Relaxed point defects in LaLuSe3 (Pnma)

Each is one defect in a periodic cell, named by the atoms that it adds and removes. Nearby atoms may have rearranged, and its site needn't be the most stable one. Unless it was free, the lattice is the bulk crystal's, which may come from another functional.

One Se vacancy (La16Lu16Se47, charge +2), loosely relaxed in r2SCAN+rVV10:
79
Lattice="0 10.102 -6.8587 0 10.102 6.8587 15.3878 0 0" pbc="T T T"
Lu 1.671 9.996 -6.473
Se 11.01 10.78 -6.294
Se 7.09 10.724 -5.206
Se 9.23 7.593 -5.099
Se 1.675 7.681 -5.086
Se 14.823 10.721 -5.054
La 12.493 12.641 -4.331
Lu 9.605 10.044 -4.034
Se 3.38 14.176 -4.007
La 14.3 7.595 -3.785
Se 5.391 7.662 -3.775
Se 9.833 12.621 -3.112
Lu 5.861 5.078 -2.878
Se 12.062 5.698 -2.865
Se 12.06 9.458 -2.864
La 0.941 12.737 -2.922
Se 12.045 15.796 -2.854
Lu 5.821 15.038 -2.836
Lu 6.055 10.089 -2.727
La 2.829 7.412 -2.345
Se 0.642 9.587 -1.876
Se 0.57 5.567 -1.76
Se 0.573 15.764 -1.804
Se 6.101 12.587 -1.721
Se 8.261 5.688 -1.623
Se 8.336 9.48 -1.569
Se 13.726 12.664 -1.609
Se 8.229 15.733 -1.617
La 10.601 7.548 -0.882
La 10.521 17.653 -0.923
Se 4.328 9.451 -0.664
Lu 13.51 4.946 -0.612
Lu 13.538 10.161 -0.6
Lu 13.526 15.159 -0.562
Se 4.337 15.825 -0.602
Se 4.395 5.588 -0.506
La 8.835 2.563 -0.409
Se 2.147 2.464 -0.265
La 8.808 12.646 -0.341
Se 2.176 12.671 -0.256
Se 13.336 7.564 0.209
Se 13.195 17.709 0.346
La 6.612 7.536 0.421
La 6.576 17.704 0.355
Se 11.041 4.43 0.572
Lu 1.877 10.066 0.595
Se 11.058 10.744 0.577
Se 11.036 14.542 0.559
Lu 1.896 15.28 0.636
La 4.927 2.59 0.652
Lu 1.86 5.026 0.674
La 4.858 12.646 0.98
Se 7.15 4.448 1.606
Se 1.622 7.544 1.635
Se 7.124 10.671 1.613
Se 7.137 14.604 1.603
Se 14.81 4.438 1.838
Se 9.273 7.57 1.779
Se 14.841 10.705 1.799
Se 14.861 14.608 1.824
La 12.546 12.654 2.473
Lu 9.56 10.047 2.839
Lu 9.581 15.229 2.834
Lu 9.559 5.101 2.856
Se 3.345 10.734 2.871
Se 3.355 14.533 2.893
La 14.26 7.539 2.999
Se 5.509 7.536 3.152
Se 9.872 12.636 3.701
La 1.108 12.649 3.773
Se 12.033 9.42 3.987
Lu 5.835 10.13 4.014
La 2.851 7.603 4.341
Se 6.213 12.657 4.92
Se 0.476 9.471 4.956
Se 13.829 12.604 5.156
Se 8.239 9.505 5.255
Lu 13.423 10.164 6.25
Se 4.305 9.544 6.365

One La vacancy (La15Lu16Se48, charge -3), relaxed in r2SCAN+rVV10:
79
Lattice="0 10.102 -6.8587 0 10.102 6.8587 15.3878 0 0" pbc="T T T"
Se 10.96 10.654 -6.377
Lu 1.837 10.048 -6.223
Se 7.164 10.696 -5.23
Se 9.231 7.592 -5.05
Se 14.856 10.649 -5.014
Lu 9.7 10.114 -4.007
Se 3.328 10.769 -3.976
Se 5.485 7.565 -3.776
La 14.293 7.55 -3.801
La 0.876 12.631 -3.105
Se 10.023 12.628 -3.132
Se 12.077 5.621 -2.878
Lu 5.846 10.133 -2.863
Lu 5.848 15.122 -2.861
Lu 5.811 4.988 -2.849
Se 12.035 9.286 -2.797
Se 12.036 15.974 -2.794
La 2.841 7.571 -2.486
Se 0.551 5.651 -1.794
Se 0.549 9.489 -1.799
Se 6.119 12.626 -1.81
Se 0.545 15.771 -1.797
Se 13.849 2.525 -1.678
Se 8.202 5.661 -1.652
Se 13.708 12.627 -1.667
Se 8.259 9.475 -1.632
Se 8.263 15.774 -1.63
La 10.562 7.453 -0.876
La 10.557 17.804 -0.869
Se 4.359 5.706 -0.575
Se 4.363 9.456 -0.577
Lu 13.486 10.185 -0.631
Lu 13.489 15.07 -0.631
Se 4.366 15.798 -0.575
Lu 13.493 4.934 -0.474
La 8.842 12.627 -0.5
Se 2.209 12.628 -0.397
Se 2.211 2.526 -0.311
La 8.829 2.527 -0.324
Se 13.245 7.577 0.317
Se 13.243 17.677 0.317
La 6.609 7.584 0.354
La 6.611 17.672 0.352
Se 10.961 4.502 0.481
Lu 1.838 5.106 0.633
Lu 1.863 10.084 0.574
Se 11.02 10.755 0.579
Se 11.018 14.508 0.574
Lu 1.864 15.174 0.571
La 4.854 12.622 0.875
La 4.859 2.522 0.964
Se 7.161 4.46 1.627
Se 7.142 10.719 1.61
Se 7.134 14.537 1.609
Se 1.625 7.614 1.666
Se 1.623 17.641 1.668
Se 14.86 4.506 1.843
Se 9.235 7.56 1.803
Se 14.846 10.705 1.806
Se 14.853 14.545 1.804
La 12.531 12.633 2.511
Lu 9.573 10.044 2.83
Se 3.346 10.777 2.842
Se 3.347 14.472 2.837
Lu 9.569 15.205 2.826
Se 3.333 4.384 2.878
Lu 9.702 5.04 2.853
Se 5.484 7.588 3.087
La 14.296 7.601 3.057
La 1.101 12.627 3.814
Se 9.847 12.625 3.755
Se 12.081 9.53 3.981
Lu 5.814 10.167 4.009
La 2.839 7.577 4.373
Se 0.556 9.511 5.064
Se 6.13 12.627 5.118
Se 8.198 9.488 5.207
Se 4.358 9.442 6.28
Lu 13.491 10.218 6.385

One Lu vacancy (La16Lu15Se48, charge -3), relaxed in r2SCAN+rVV10:
79
Lattice="0 10.102 -6.8587 0 10.102 6.8587 15.3878 0 0" pbc="T T T"
Lu 1.88 10.04 -6.254
Se 11.042 10.766 -6.284
Se 7.154 10.717 -5.241
Se 1.643 7.564 -5.115
Se 9.249 7.575 -5.07
Se 14.829 10.738 -5.097
La 12.551 12.631 -4.344
Lu 9.576 10.061 -4.022
Se 3.35 10.783 -3.985
Se 5.414 7.576 -3.764
La 14.333 7.634 -3.775
Se 9.871 12.638 -3.104
Lu 5.759 5.001 -2.888
Se 12.032 5.722 -2.864
La 1.114 12.612 -2.929
Se 12.054 15.825 -2.868
Se 12.043 9.495 -2.848
Lu 5.833 10.139 -2.825
Lu 5.821 15.094 -2.829
La 2.772 7.775 -2.288
Se 0.47 9.553 -1.921
Se 0.552 5.688 -1.808
Se 6.136 12.623 -1.77
Se 0.553 15.79 -1.813
Se 13.872 2.53 -1.699
Se 8.227 5.672 -1.636
Se 8.268 9.501 -1.635
Se 13.763 12.649 -1.643
Se 8.261 15.744 -1.614
La 10.55 7.603 -0.954
La 10.552 17.66 -0.898
Lu 13.537 4.996 -0.621
Se 4.349 5.714 -0.585
Se 4.46 9.508 -0.551
Lu 13.54 15.132 -0.585
Se 4.343 15.857 -0.624
Lu 13.63 10.157 -0.539
Se 2.169 2.532 -0.362
La 8.795 2.531 -0.349
La 8.773 12.627 -0.341
Se 2.03 12.56 -0.207
La 6.578 7.616 0.346
Se 13.187 7.569 0.29
Se 13.209 17.702 0.334
La 6.573 17.668 0.379
Se 11.038 4.392 0.57
Lu 1.847 5.178 0.623
Se 11.017 10.757 0.562
Se 11.02 14.521 0.565
Lu 1.902 15.167 0.566
La 4.809 2.533 0.896
La 4.688 12.357 0.87
Se 7.144 4.44 1.619
Se 1.566 7.677 1.556
Se 7.108 14.51 1.61
Se 9.278 7.572 1.74
Se 7.188 10.705 1.655
Se 14.823 4.441 1.803
Se 14.835 14.584 1.809
Se 14.73 10.691 1.867
La 12.565 12.624 2.485
Lu 9.573 5.109 2.836
Lu 9.591 10.037 2.843
Se 3.363 14.364 2.807
Lu 9.531 15.182 2.839
Se 3.349 4.406 2.856
Se 3.422 10.594 2.926
La 14.366 7.607 2.982
Se 5.634 7.571 3.144
La 1.164 12.408 3.633
Se 9.886 12.621 3.767
Se 12.029 9.41 4.026
Lu 5.83 10.175 4.061
La 2.869 7.629 4.174
Se 0.562 9.474 5.063
Se 6.162 12.655 5.114
Se 8.278 9.483 5.261
Lu 13.523 10.169 6.242
Se 4.377 9.449 6.331

One Lu vacancy (La16Lu15Se48, charge -2, atomic moments summing to 0.7 μB), relaxed in r2SCAN+rVV10:
79
Lattice="0 10.102 -6.8587 0 10.102 6.8587 15.3878 0 0" pbc="T T T"
Lu 1.893 10.036 -6.252
Se 11.047 10.761 -6.289
Se 7.144 10.708 -5.246
Se 1.634 7.569 -5.101
Se 9.253 7.574 -5.078
Se 14.849 10.74 -5.07
La 12.542 12.636 -4.333
Lu 9.564 10.059 -4.026
Se 3.338 10.784 -3.968
Se 5.408 7.576 -3.764
La 14.319 7.602 -3.775
Se 9.859 12.637 -3.116
Lu 5.764 5.002 -2.884
Se 12.028 5.704 -2.866
Se 12.045 9.492 -2.866
La 1.115 12.637 -2.92
Se 12.055 15.823 -2.869
Lu 5.832 10.136 -2.821
Lu 5.83 15.094 -2.83
La 2.78 7.776 -2.276
Se 0.446 9.56 -1.927
Se 0.555 5.688 -1.809
Se 6.128 12.623 -1.77
Se 0.559 15.785 -1.809
Se 13.887 2.523 -1.697
Se 8.227 5.67 -1.637
Se 8.267 9.504 -1.634
Se 13.769 12.654 -1.637
Se 8.267 15.742 -1.612
La 10.545 7.595 -0.962
La 10.556 17.665 -0.905
Lu 13.536 4.989 -0.62
Se 4.352 5.708 -0.58
Lu 13.539 15.134 -0.582
Se 4.339 15.846 -0.619
Se 4.452 9.517 -0.539
Lu 13.578 10.165 -0.548
Se 2.167 2.531 -0.353
La 8.795 2.534 -0.355
La 8.768 12.633 -0.35
Se 2 12.547 -0.163
La 6.582 7.617 0.349
Se 13.194 7.57 0.274
Se 13.211 17.704 0.331
La 6.58 17.66 0.381
Se 11.043 4.395 0.567
Lu 1.851 5.175 0.619
Se 11.014 10.764 0.563
Se 11.019 14.53 0.557
Lu 1.906 15.176 0.58
La 4.813 2.529 0.901
La 4.699 12.364 0.874
Se 1.565 7.69 1.535
Se 7.143 4.44 1.615
Se 7.103 14.514 1.603
Se 9.284 7.574 1.735
Se 7.187 10.699 1.651
Se 14.827 4.437 1.804
Se 14.753 10.696 1.844
Se 14.835 14.585 1.814
La 12.558 12.64 2.493
Lu 9.571 5.111 2.832
Lu 9.591 10.037 2.843
Se 3.367 14.363 2.814
Lu 9.524 15.184 2.835
Se 3.351 4.414 2.858
Se 3.417 10.584 2.927
La 14.369 7.587 2.976
Se 5.642 7.571 3.151
La 1.171 12.421 3.637
Se 9.88 12.622 3.755
Se 12.063 9.434 4.003
Lu 5.841 10.173 4.06
La 2.877 7.62 4.162
Se 0.56 9.465 5.06
Se 6.157 12.652 5.115
Se 8.285 9.49 5.263
Se 4.371 9.444 6.323
Lu 13.524 10.17 6.252

One interstitial Se atom (La16Lu16Se49, charge -2), loosely relaxed in r2SCAN+rVV10:
81
Lattice="0 10.102 -6.8587 0 10.102 6.8587 15.3878 0 0" pbc="T T T"
Lu 1.762 10.343 -6.27
Se 11.084 10.775 -6.217
Se 1.635 7.676 -5.208
Se 7.218 10.694 -5.207
Se 9.256 7.594 -5.058
Se 14.742 10.326 -4.711
La 12.647 12.617 -4.274
Lu 9.609 10.054 -3.959
Se 3.338 10.797 -4.002
La 14.296 7.451 -3.775
Se 5.53 7.564 -3.726
La 1.089 12.62 -2.96
Se 9.957 12.617 -3.019
Lu 5.818 4.982 -2.787
Se 12.022 5.694 -2.791
Se 12.044 9.38 -2.827
Lu 5.825 10.141 -2.836
Lu 5.826 15.096 -2.83
Se 12.042 15.855 -2.819
La 2.856 7.511 -2.481
Se 0.548 5.598 -1.801
Se 0.626 9.446 -1.737
Se 6.132 12.616 -1.743
Se 0.62 15.791 -1.737
Se 8.275 5.634 -1.598
Se 8.232 9.473 -1.603
Se 8.237 15.762 -1.6
Se 13.793 12.621 -1.493
La 10.585 7.536 -0.871
La 10.587 17.706 -0.865
Se 2.858 2.517 -0.751
Se 4.371 9.445 -0.576
Lu 13.576 10.028 -0.614
Lu 13.578 15.211 -0.607
Se 4.368 15.789 -0.573
Lu 13.607 4.748 -0.511
Se 4.373 5.706 -0.519
La 8.909 2.511 -0.434
La 8.772 12.616 -0.314
Se 2.161 12.621 -0.239
Se 15.346 2.515 0.222
Se 13.271 7.468 0.283
Se 13.274 17.771 0.287
La 6.598 7.571 0.38
La 6.596 17.665 0.379
Se 10.998 10.621 0.494
Se 10.994 14.618 0.491
Se 11.08 4.358 0.643
Lu 1.755 4.792 0.586
Lu 1.915 9.978 0.674
Lu 1.91 15.265 0.677
La 5.004 2.519 0.992
La 4.832 12.614 0.962
Se 1.639 7.459 1.643
Se 7.135 10.677 1.644
Se 7.13 14.559 1.644
Se 7.214 4.445 1.653
Se 9.259 7.539 1.798
Se 14.835 10.643 1.787
Se 14.838 14.586 1.794
Se 14.741 4.806 2.14
La 12.507 12.62 2.082
Se 3.338 4.342 2.858
Lu 9.61 5.079 2.903
Lu 9.602 10.005 2.862
Se 3.337 10.747 2.911
Se 3.338 14.485 2.906
Lu 9.598 15.225 2.859
Se 5.53 7.571 3.137
La 14.302 7.673 3.078
Se 9.882 12.616 3.58
La 0.903 12.616 3.98
Se 12.03 9.44 4.07
Lu 5.821 10.153 4.072
La 2.853 7.613 4.372
Se 13.365 12.618 4.747
Se 0.55 9.54 5.055
Se 6.292 12.619 5.094
Se 8.272 9.493 5.26
Se 4.367 9.418 6.332
Lu 13.618 10.387 6.349

One interstitial Se atom (La16Lu16Se49, charge -1, atomic moments summing to 0.6 μB), relaxed in r2SCAN+rVV10:
81
Lattice="0 10.102 -6.8587 0 10.102 6.8587 15.3878 0 0" pbc="T T T"
Lu 1.899 10.21 -6.297
Se 11.058 10.753 -6.226
Se 7.202 10.662 -5.209
Se 9.258 7.577 -5.057
Se 14.707 10.422 -4.801
La 12.555 12.619 -4.262
Lu 9.597 10.035 -3.965
Se 3.351 10.777 -3.997
La 14.278 7.502 -3.774
Se 5.524 7.56 -3.734
La 1.067 12.616 -3.06
Se 9.887 12.619 -3.053
Lu 5.811 4.981 -2.799
Se 12.024 5.692 -2.802
Se 12.027 9.405 -2.809
Lu 5.838 10.123 -2.817
Lu 5.837 15.116 -2.814
Se 12.027 15.832 -2.803
La 2.848 7.554 -2.505
Se 0.552 5.61 -1.802
Se 0.576 9.456 -1.77
Se 6.136 12.619 -1.783
Se 0.567 15.782 -1.766
Se 8.253 5.639 -1.591
Se 8.242 9.478 -1.587
Se 13.802 12.618 -1.562
Se 8.247 15.754 -1.586
La 10.557 7.544 -0.874
La 10.561 17.701 -0.872
Se 2.994 2.523 -0.848
Se 4.353 9.468 -0.57
Lu 13.539 10.088 -0.588
Lu 13.535 15.143 -0.583
Se 4.355 15.763 -0.568
Lu 13.568 4.898 -0.523
Se 4.377 5.762 -0.541
La 8.875 2.514 -0.381
Se 2.15 12.618 -0.305
La 8.775 12.617 -0.319
Se 0.55 2.499 0.259
Se 13.236 7.524 0.306
Se 13.243 17.712 0.305
La 6.597 7.599 0.383
La 6.598 17.638 0.38
Se 11.005 10.684 0.545
Se 10.999 14.556 0.546
Se 11.057 4.384 0.63
Lu 1.876 4.917 0.563
Lu 1.871 10.008 0.639
Lu 1.872 15.229 0.639
La 4.815 12.616 0.907
La 5.032 2.522 1.084
Se 1.592 7.491 1.638
Se 7.129 10.697 1.643
Se 7.123 14.542 1.644
Se 1.589 17.741 1.646
Se 7.202 4.479 1.652
Se 9.261 7.561 1.8
Se 14.819 10.666 1.818
Se 14.823 14.563 1.818
Se 14.709 4.709 2.048
La 12.498 12.618 2.303
Se 3.346 4.361 2.862
Lu 9.601 5.102 2.894
Lu 9.576 10.028 2.87
Se 3.333 10.743 2.868
Se 3.332 14.487 2.866
Lu 9.568 15.21 2.87
Se 5.528 7.577 3.127
La 14.283 7.622 3.083
Se 9.862 12.619 3.68
La 0.976 12.616 3.933
Se 12.031 9.444 4.056
Lu 5.816 10.157 4.056
La 2.849 7.564 4.344
Se 13.48 12.62 4.993
Se 0.557 9.527 5.051
Se 6.242 12.619 5.141
Se 8.253 9.491 5.264
Se 4.376 9.362 6.306
Lu 13.58 10.241 6.34

One interstitial La atom (La17Lu16Se48, charge +3), relaxed in r2SCAN+rVV10:
81
Lattice="0 10.102 -6.8587 0 10.102 6.8587 15.3878 0 0" pbc="T T T"
Lu 1.857 10.058 -6.21
Se 11.001 10.786 -6.172
Se 1.493 7.594 -5.157
Se 9.214 7.669 -5.101
Se 7.028 10.681 -5.142
Se 14.808 10.735 -4.948
La 12.515 12.621 -4.15
Lu 9.478 10.063 -3.879
Se 3.266 10.751 -3.926
La 14.261 7.471 -3.763
Se 5.525 7.582 -3.661
Se 9.79 12.629 -3.035
Se 12.01 9.365 -2.899
La 1.067 12.631 -2.938
Se 12.006 15.908 -2.894
Lu 5.786 4.998 -2.804
Se 11.962 5.432 -2.75
Lu 5.727 10.16 -2.734
Lu 5.731 15.099 -2.728
La 2.832 7.539 -2.501
Se 0.529 5.642 -1.778
Se 0.527 9.454 -1.811
Se 0.52 15.81 -1.807
Se 5.996 2.526 -1.705
Se 13.981 2.526 -1.676
Se 6.1 12.627 -1.7
La 11.248 2.513 -1.583
Se 8.261 5.503 -1.591
Se 8.167 9.441 -1.566
Se 8.174 15.817 -1.564
Se 13.733 12.631 -1.429
La 10.471 7.534 -0.928
La 10.469 17.736 -0.919
Lu 13.513 10.035 -0.652
Lu 13.509 15.224 -0.65
Se 4.302 5.667 -0.522
Se 4.28 9.417 -0.527
Se 4.282 15.837 -0.523
Lu 13.634 5.056 -0.442
Se 2.085 2.525 -0.319
Se 2.063 12.63 -0.173
La 8.729 12.627 -0.239
La 8.352 2.53 -0.013
La 6.501 7.549 0.413
Se 13.106 7.542 0.377
Se 10.98 10.608 0.443
Se 10.976 14.651 0.444
La 6.502 17.707 0.416
Se 13.104 17.714 0.383
Lu 1.851 5.093 0.648
Lu 1.836 10.004 0.599
Lu 1.834 15.256 0.599
Se 11.004 4.354 0.687
La 4.67 2.527 0.996
La 4.788 12.626 0.953
Se 7.032 10.619 1.605
Se 7.028 14.64 1.605
Se 7.025 4.476 1.718
Se 9.214 7.481 1.745
Se 1.494 7.559 1.697
Se 14.782 10.633 1.806
Se 14.784 14.622 1.805
Se 14.809 4.41 1.912
La 12.567 12.632 1.951
Lu 9.483 9.936 2.734
Lu 9.484 15.314 2.74
Se 3.268 4.405 2.932
Se 3.314 10.707 2.874
Se 3.311 14.543 2.872
Lu 9.487 5.095 2.982
Se 9.577 12.625 3.032
La 14.263 7.679 3.092
Se 5.526 7.572 3.197
La 1.172 12.624 3.706
Se 11.967 9.719 4.103
Lu 5.791 10.156 4.053
La 2.833 7.606 4.354
Se 0.539 9.518 5.073
Se 8.259 9.647 5.262
Se 4.302 9.481 6.332
Lu 13.644 10.092 6.41

One interstitial La atom (La17Lu16Se48, charge +2, atomic moments summing to 0.6 μB), loosely relaxed in r2SCAN+rVV10:
81
Lattice="0 10.102 -6.8587 0 10.102 6.8587 15.3878 0 0" pbc="T T T"
Lu 1.86 10.071 -6.212
Se 11.013 10.778 -6.163
Se 9.22 7.67 -5.106
Se 7.029 10.655 -5.117
Se 14.814 10.738 -4.955
La 12.515 12.622 -4.174
Lu 9.485 10.071 -3.893
Se 3.274 10.753 -3.926
La 14.258 7.471 -3.766
Se 5.517 7.579 -3.668
La 1.069 12.63 -2.954
Se 9.813 12.627 -3.015
Se 12.018 9.355 -2.89
Se 12.012 15.915 -2.886
Lu 5.783 5 -2.799
Se 11.956 5.445 -2.766
Lu 5.733 10.151 -2.726
Lu 5.738 15.105 -2.725
La 2.832 7.542 -2.499
Se 0.524 5.643 -1.771
Se 0.525 9.448 -1.809
Se 0.519 15.816 -1.804
Se 6.101 12.626 -1.695
La 11.143 2.521 -1.633
Se 13.967 2.529 -1.645
Se 8.26 5.519 -1.607
Se 8.176 9.43 -1.568
Se 8.181 15.824 -1.566
Se 13.758 12.632 -1.474
La 10.482 7.529 -0.928
La 10.48 17.737 -0.919
Lu 13.508 10.058 -0.642
Lu 13.503 15.204 -0.639
Se 4.305 5.678 -0.518
Se 4.276 9.411 -0.519
Se 4.279 15.843 -0.52
Lu 13.605 5.042 -0.443
Se 2.13 2.526 -0.319
Se 2.078 12.628 -0.193
La 8.741 12.628 -0.231
La 8.374 2.521 -0.004
La 6.512 7.548 0.411
Se 13.124 7.549 0.369
La 6.511 17.706 0.413
Se 13.124 17.711 0.372
Se 10.993 10.615 0.451
Se 10.989 14.645 0.451
Lu 1.855 5.082 0.646
Lu 1.829 10.008 0.603
Lu 1.831 15.249 0.604
Se 11.017 4.367 0.698
La 4.722 2.526 1.002
La 4.785 12.625 0.962
Se 7.018 10.598 1.594
Se 7.011 14.659 1.595
Se 7.026 4.497 1.741
Se 9.221 7.482 1.745
Se 1.499 7.555 1.696
Se 1.499 17.7 1.698
Se 14.785 10.64 1.806
Se 14.79 14.616 1.805
Se 14.814 4.409 1.905
La 12.554 12.633 2.079
Lu 9.48 9.935 2.73
Lu 9.476 15.316 2.731
Se 3.276 4.401 2.932
Se 3.303 10.713 2.877
Se 3.303 14.54 2.878
Lu 9.49 5.082 2.965
Se 9.511 12.626 2.96
La 14.259 7.678 3.091
Se 5.516 7.573 3.188
La 1.14 12.627 3.741
Se 11.961 9.708 4.09
Lu 5.785 10.154 4.054
La 2.833 7.606 4.356
Se 0.532 9.519 5.083
Se 5.99 12.627 5.131
Se 8.254 9.629 5.25
Se 4.305 9.47 6.335
Lu 13.611 10.112 6.411

One interstitial Lu atom (La16Lu17Se48, charge +2, atomic moments summing to 0.5 μB), loosely relaxed in r2SCAN+rVV10:
81
Lattice="0 10.102 -6.8587 0 10.102 6.8587 15.3878 0 0" pbc="T T T"
Se 11.044 10.762 -6.3
Lu 1.859 10.119 -6.224
Se 7.157 10.717 -5.251
Se 9.269 7.577 -5.113
Se 14.842 10.743 -5.044
La 12.516 12.625 -4.329
Lu 9.589 10.042 -4.051
Se 3.344 10.806 -3.967
La 14.259 7.574 -3.873
Se 5.505 7.577 -3.792
Se 9.852 12.612 -3.123
La 1.093 12.717 -3.089
Lu 5.871 5.035 -2.877
Se 12.064 5.702 -2.891
Se 12.068 9.451 -2.892
Lu 5.883 10.119 -2.888
Lu 5.848 15.037 -2.78
Se 12.038 15.755 -2.836
La 2.816 7.583 -2.647
Se 0.523 5.685 -1.874
Se 0.522 9.48 -1.878
Se 6.087 12.573 -1.752
Se 0.553 15.714 -1.798
Se 13.861 2.544 -1.67
Se 6.088 2.579 -1.744
Se 8.292 5.626 -1.659
Se 8.293 9.525 -1.662
Se 13.862 12.611 -1.67
Se 8.255 15.724 -1.602
La 10.573 7.576 -0.949
La 10.541 17.68 -0.937
Lu 13.469 5.012 -0.61
Se 4.332 5.762 -0.589
Se 4.329 9.427 -0.608
Lu 13.462 10.143 -0.612
Lu 13.508 15.059 -0.572
Se 4.371 15.754 -0.514
Se 2.257 2.531 -0.376
La 8.803 2.527 -0.369
Se 2.253 12.629 -0.375
La 8.803 12.623 -0.374
Se 13.261 17.678 0.218
La 6.992 7.577 0.284
Se 13.218 7.577 0.34
La 6.622 17.677 0.346
Lu 1.716 5.017 0.467
Lu 1.696 10.15 0.466
Se 11.034 4.389 0.564
Se 11.034 10.768 0.57
Se 11.038 14.5 0.558
Lu 1.858 15.138 0.64
La 4.883 2.543 0.964
La 4.883 12.601 0.956
Lu 3.939 7.618 1.359
Se 1.571 17.678 1.525
Se 7.144 4.481 1.62
Se 7.147 10.675 1.62
Se 7.146 14.537 1.612
Se 1.371 7.576 1.667
Se 14.809 4.444 1.8
Se 9.465 7.576 1.841
Se 14.795 10.705 1.809
Se 14.846 14.506 1.815
La 12.51 12.643 2.532
Se 3.356 10.49 2.746
Se 3.359 4.645 2.751
Lu 9.562 5.076 2.85
Lu 9.577 15.211 2.808
Lu 9.559 10.075 2.852
Se 3.345 14.435 2.892
La 14.162 7.578 3.152
Se 5.721 7.576 3.309
Se 9.848 12.642 3.739
La 1.09 12.542 3.774
Se 12.037 9.503 4.021
Lu 5.851 10.218 4.081
La 2.784 7.568 4.7
Se 0.558 9.541 5.06
Se 8.251 9.525 5.257
Se 4.367 9.492 6.339
Lu 13.51 10.194 6.285

Se in place of one La atom (La15Lu16Se49, charge +1), relaxed in r2SCAN+rVV10:
80
Lattice="0 10.102 -6.8587 0 10.102 6.8587 15.3878 0 0" pbc="T T T"
Lu 1.859 10.061 -6.266
Se 10.98 10.737 -6.275
Se 7.074 10.716 -5.271
Se 9.229 7.528 -5.096
Se 14.79 10.674 -5.046
Se 12.061 12.077 -4.273
Lu 9.39 9.971 -4.074
Se 3.299 10.805 -4
La 14.323 7.588 -3.83
Se 5.536 7.587 -3.739
Se 9.913 12.562 -3.18
La 0.963 12.693 -3.146
Se 12.024 9.551 -3.002
Lu 5.741 10.181 -2.855
Lu 5.834 5.014 -2.828
Lu 5.844 15.092 -2.84
Se 12.026 15.914 -2.818
Se 12.006 5.751 -2.74
La 2.852 7.569 -2.505
Se 13.569 12.64 -1.901
Se 0.557 5.667 -1.827
Se 0.543 9.522 -1.83
Se 6.263 12.625 -1.786
Se 0.533 15.766 -1.8
Se 13.835 2.542 -1.676
Se 8.304 5.644 -1.551
Se 8.196 9.517 -1.633
Se 8.295 15.714 -1.624
La 10.516 7.733 -0.971
La 10.559 17.661 -0.911
Se 4.369 5.704 -0.561
Se 4.351 9.472 -0.574
Lu 13.547 10.215 -0.618
Lu 13.503 15.09 -0.624
Se 4.363 15.764 -0.57
Lu 13.581 4.984 -0.514
La 8.754 2.56 -0.374
Se 2.165 12.65 -0.4
Se 2.134 2.554 -0.277
La 8.823 12.622 -0.223
Se 13.172 7.608 0.253
La 6.559 17.652 0.348
Se 13.218 17.678 0.312
La 6.576 7.58 0.385
Lu 1.847 5.157 0.615
Lu 1.869 10.099 0.566
Se 11.037 10.727 0.567
Se 11.05 14.503 0.617
Lu 1.856 15.196 0.589
La 4.804 2.582 0.916
Se 11.254 4.019 0.853
La 4.833 12.647 0.863
Se 7.182 4.441 1.638
Se 7.154 10.698 1.627
Se 7.149 14.545 1.636
Se 9.307 7.545 1.714
Se 1.604 7.641 1.653
Se 1.595 17.679 1.659
Se 14.864 4.559 1.841
Se 14.822 10.739 1.77
Se 14.818 14.534 1.79
La 12.543 12.612 2.535
Se 3.362 10.791 2.831
Se 3.363 14.51 2.847
Se 3.343 4.44 2.874
Lu 9.64 5.128 2.855
Lu 9.569 10.011 2.858
Lu 9.578 15.193 2.891
La 14.298 7.573 3.011
Se 5.585 7.585 3.165
Se 9.844 12.608 3.73
La 1.123 12.653 3.812
Se 12.046 9.504 4.035
Lu 5.814 10.176 4.03
La 2.864 7.544 4.334
Se 0.573 9.51 5.017
Se 6.115 12.643 5.101
Se 8.275 9.513 5.28
Se 4.334 9.441 6.273
Lu 13.587 10.164 6.262

Se in place of one La atom (La15Lu16Se49, charge -1), loosely relaxed in r2SCAN+rVV10:
80
Lattice="0 10.102 -6.8587 0 10.102 6.8587 15.3878 0 0" pbc="T T T"
Se 10.997 10.758 -6.351
Lu 1.854 10.037 -6.247
Se 7.224 10.727 -5.217
Se 9.246 7.599 -5.082
Se 14.851 10.652 -5.003
Lu 9.768 10.046 -4.013
Se 3.349 10.751 -3.989
La 14.302 7.501 -3.791
Se 5.499 7.575 -3.787
Se 12.278 12.366 -3.803
La 1.016 12.644 -3.219
Se 10.002 12.677 -3.101
Lu 5.78 4.986 -2.876
Se 12.088 5.555 -2.888
Lu 5.899 10.135 -2.873
Lu 5.886 15.13 -2.86
Se 12.031 15.974 -2.798
Se 12.03 9.135 -2.72
La 2.844 7.606 -2.511
Se 0.553 5.643 -1.82
Se 0.522 9.489 -1.801
Se 6.259 12.631 -1.832
Se 13.596 12.598 -1.802
Se 0.526 15.756 -1.811
Se 13.883 2.522 -1.657
Se 8.174 5.643 -1.674
Se 8.297 9.476 -1.633
Se 8.292 15.789 -1.64
La 10.526 7.367 -0.874
La 10.54 17.814 -0.906
Se 4.354 5.729 -0.598
Se 4.368 9.5 -0.602
Lu 13.476 10.047 -0.557
Lu 13.472 15.169 -0.603
Se 4.373 15.773 -0.59
Lu 13.518 4.92 -0.474
Se 2.158 12.632 -0.452
La 8.79 2.556 -0.382
Se 2.195 2.528 -0.271
La 8.818 12.615 -0.256
La 6.58 7.609 0.331
La 6.603 17.676 0.336
Se 13.211 17.702 0.333
Se 13.199 7.527 0.378
Se 10.949 4.502 0.466
Lu 1.861 15.182 0.55
Lu 1.858 5.13 0.604
Lu 1.86 10.083 0.557
Se 11.044 10.778 0.596
Se 11.032 14.502 0.564
La 4.83 12.627 0.807
La 4.869 2.514 0.966
Se 7.188 4.45 1.627
Se 7.13 10.723 1.608
Se 7.128 14.554 1.587
Se 1.617 7.622 1.66
Se 14.842 14.485 1.734
Se 1.601 17.643 1.652
Se 14.891 4.519 1.847
Se 9.208 7.616 1.783
Se 14.837 10.754 1.765
La 12.52 12.647 2.579
Lu 9.689 5.172 2.788
Se 3.345 10.792 2.809
Se 3.337 14.468 2.8
Lu 9.564 15.224 2.817
Se 3.366 4.409 2.86
Lu 9.571 10.066 2.851
Se 5.508 7.593 3.089
La 14.317 7.596 3.075
Se 9.792 12.644 3.695
La 1.129 12.627 3.828
Se 12.078 9.547 3.997
Lu 5.789 10.177 4.004
La 2.853 7.56 4.355
Se 0.563 9.514 5.048
Se 6.084 12.634 5.11
Se 8.202 9.524 5.214
Se 4.357 9.435 6.279
Lu 13.519 10.216 6.36
